Relaxed structures from a DFT study of the reaction Sn-O-H* + HfCl4 → Sn-O-HfCl3* + HCl (next cycle's ligand exchange; following O-H* + SnCl4 → O-SnCl3* + HCl and then O-SnCl3* + H2O → O-SnCl2(OH)* + HCl and then O-SnCl2(OH)* + H2O → O-SnCl(OH)2* + HCl and then O-SnCl(OH)2* + H2O → O-Sn(OH)3* + HCl; the grafted Sn is bonded to one O and one OH of the surface) on α-cristobalite SiO2(101) with 4.9 single silanols per nm²

They can include metastable forms and reference structures, such as a clean host or a free molecule. Learned potentials proposed many of the starting structures, and made any amorphous part.

A slab (Cl3H17HfO67Si32Sn), relaxed in r2SCAN+rVV10 with the first 40 atoms held:
121
Lattice="12.8567 0 0 -2.0524 12.6918 0 0 0 27.5" pbc="T T F"
H 7.08 2.814 6
H 3.353 5.987 6
H -0.375 9.16 6
H 8.755 12.333 6
H 1.73 0.184 6.474
H 10.859 3.357 6.474
H 7.132 6.53 6.474
H 3.405 9.703 6.474
O 5.86 1.102 7.332
O 2.133 4.275 7.332
O 11.262 7.448 7.332
O 7.535 10.621 7.332
Si 6.589 2.542 7.355
Si 2.862 5.715 7.355
Si -0.866 8.888 7.355
Si 8.264 12.061 7.355
Si 2.254 0.294 7.843
O 9.266 0.518 7.774
Si 11.383 3.467 7.843
O 5.539 3.691 7.774
Si 7.656 6.64 7.843
O 1.812 6.864 7.774
Si 3.929 9.813 7.843
O 10.942 10.037 7.774
O 0 2.816 7.898
O 9.129 5.989 7.898
O 5.402 9.162 7.898
O 1.675 12.335 7.898
Si 5.232 0.017 8.345
O 2.383 1.84 8.29
Si 1.505 3.19 8.345
O 11.512 5.013 8.29
Si 10.634 6.363 8.345
O 7.785 8.186 8.29
Si 6.907 9.536 8.345
O 4.058 11.358 8.29
O 7.806 2.577 8.414
O 4.078 5.75 8.414
O 0.351 8.923 8.414
O 9.48 12.096 8.414
Si 1.647 8.066 8.842
Si 10.778 11.237 8.848
Si 9.104 1.717 8.855
O 10.408 2.67 8.867
Si 5.379 4.896 8.857
O 6.683 5.846 8.863
O 2.954 9.018 8.866
O -0.775 12.192 8.863
O 5.265 0.66 9.829
O 1.507 3.801 9.844
O 10.652 6.996 9.827
O 6.989 10.171 9.822
O 1.421 7.481 10.326
O 10.57 10.638 10.329
O 8.893 1.134 10.352
O 5.188 4.366 10.372
O 5.599 8.415 11.179
O 1.751 11.659 11.167
Si 4.586 0.38 11.262
O 0.098 2.136 11.311
Si 0.888 3.549 11.317
O 9.317 5.258 11.268
Si 10.043 6.709 11.292
Si 6.359 9.84 11.259
O 5.283 11.013 11.585
O 3.611 1.583 11.676
O -0.115 4.755 11.7
O 8.986 7.873 11.667
Si 1.972 7.678 11.83
Si 11.093 10.825 11.848
Si 9.413 1.284 11.88
Si 5.695 4.533 11.904
O 3.442 7.033 11.965
O -0.29 10.179 12.01
O 10.877 0.647 12.059
O 7.175 3.92 12.074
O 2.127 9.245 12.21
O -1.627 12.385 12.23
O 9.503 2.83 12.321
Si 4.955 7.458 12.321
Si 1.239 10.596 12.284
O 5.761 0.307 12.392
Si 12.411 1.047 12.389
O 2.068 3.546 12.419
Si 8.72 4.242 12.386
O 5.79 6.079 12.379
O 11.228 6.762 12.383
O 7.485 9.871 12.41
Si 5.051 12.169 12.669
O 8.367 0.451 12.825
Si 3.399 2.725 12.819
O 4.681 3.708 12.847
Si -0.307 5.926 12.803
O 0.959 6.936 12.837
Si 8.824 9.025 12.803
O 10.071 10.05 12.821
O 5.081 8.359 13.674
O 1.45 11.281 13.73
O 12.484 1.626 13.895
O 8.872 4.922 13.856
H 5.027 10.402 14.089
O 4.689 11.325 14.091
H 0.471 1.939 14.236
O 3.104 2.083 14.269
H 9.752 4.904 14.252
O -0.54 5.243 14.253
O 8.698 8.388 14.279
H 8.381 7.483 14.352
H 4.511 8.196 14.44
H 3.787 1.575 14.735
H -0.308 5.783 15.019
Sn 2.74 11.189 15.165
O 3.442 9.421 15.622
O 4.982 0.373 15.67
Cl 2.967 6.375 15.752
Cl -0.174 7.925 16.198
H 5.041 0.523 16.619
O 1.419 10.48 16.612
H 0.485 10.717 16.607
Hf 2.121 8.391 16.663
Cl 2.671 8.309 18.918

A slab (Cl3H17HfO67Si32Sn), relaxed in r2SCAN+rVV10 with the first 40 atoms held:
121
Lattice="12.8567 0 0 -2.0524 12.6918 0 0 0 27.5" pbc="T T F"
H 7.08 2.814 6
H 3.353 5.987 6
H -0.375 9.16 6
H 8.755 12.333 6
H 1.73 0.184 6.474
H 10.859 3.357 6.474
H 7.132 6.53 6.474
H 3.405 9.703 6.474
O 5.86 1.102 7.332
O 2.133 4.275 7.332
O 11.262 7.448 7.332
O 7.535 10.621 7.332
Si 6.589 2.542 7.355
Si 2.862 5.715 7.355
Si -0.866 8.888 7.355
Si 8.264 12.061 7.355
Si 2.254 0.295 7.843
O 9.267 0.518 7.773
Si 11.383 3.467 7.843
O 5.539 3.691 7.773
Si 7.656 6.64 7.843
O 1.812 6.864 7.773
Si 3.929 9.813 7.843
O 10.941 10.037 7.773
O 0 2.816 7.898
O 9.129 5.989 7.898
O 5.402 9.162 7.898
O 1.675 12.335 7.898
Si 5.232 0.017 8.345
O 2.383 1.84 8.29
Si 1.505 3.19 8.345
O 11.512 5.013 8.29
Si 10.634 6.363 8.345
O 7.785 8.186 8.29
Si 6.907 9.536 8.345
O 4.058 11.358 8.29
O 7.806 2.577 8.414
O 4.078 5.75 8.414
O 0.351 8.923 8.414
O 9.481 12.096 8.414
Si 9.103 1.719 8.848
Si 5.378 4.892 8.849
O 10.408 2.67 8.865
O 6.68 5.848 8.864
Si 1.649 8.066 8.856
O 2.954 9.019 8.864
Si 10.781 11.24 8.853
O -0.772 12.194 8.863
O 5.29 0.671 9.813
O 1.541 3.8 9.84
O 10.638 6.998 9.829
O 6.908 10.16 9.836
O 8.887 1.129 10.337
O 5.183 4.301 10.337
O 1.448 7.515 10.362
O 10.591 10.694 10.36
Si 4.604 0.359 11.226
O 1.823 11.61 11.156
O 0.066 2.152 11.257
Si 0.882 3.548 11.289
O 9.255 5.32 11.29
Si 10.013 6.751 11.297
O 5.522 8.462 11.29
Si 6.298 9.88 11.301
O 3.535 1.524 11.559
O -0.101 4.771 11.638
O 8.995 7.949 11.663
O 5.256 11.071 11.681
Si 9.418 1.323 11.854
Si 5.704 4.476 11.861
Si 1.955 7.675 11.894
Si -1.754 10.874 11.887
O 10.875 0.659 12.031
O 7.175 3.852 12.049
O 3.424 7.042 12.074
O -0.273 10.258 12.061
O 9.558 2.878 12.243
O 5.794 6.027 12.277
O 2.087 9.234 12.329
Si 1.27 10.628 12.335
O -1.634 12.434 12.319
O 5.755 0.411 12.366
Si 12.393 1.097 12.372
O 2.055 3.512 12.416
Si 8.705 4.249 12.382
O 11.208 6.774 12.383
Si 4.965 7.407 12.402
O 7.473 9.933 12.403
Si 3.397 2.671 12.693
Si 5.034 12.278 12.724
O 8.37 0.545 12.827
O 4.67 3.634 12.786
Si -0.352 5.899 12.779
Si 8.805 9.091 12.808
O 10.078 10.086 12.844
O 0.926 6.89 12.859
O 1.52 11.433 13.718
O 12.535 1.848 13.804
H 3.087 0.843 13.884
O 8.801 4.857 13.875
O 5.244 8.002 13.873
O 3.231 1.785 14.097
H 9.672 5.051 14.241
O -0.701 5.185 14.193
O 4.661 11.632 14.213
H -0.38 4.288 14.337
O 8.654 8.474 14.289
H 4.602 8.531 14.39
H 7.863 7.962 14.48
H 0.076 1.391 14.557
H 5.25 10.945 14.554
Sn 2.616 11.19 15.345
O 3.766 9.584 15.49
O 4.85 0.362 15.895
Cl 4.175 4.004 15.974
H 3.384 9.031 16.184
Cl 1.453 0.771 16.349
Hf 3.643 1.748 16.393
O 1.398 10.423 16.666
H 0.665 10.999 16.911
Cl 3.896 1.733 18.709
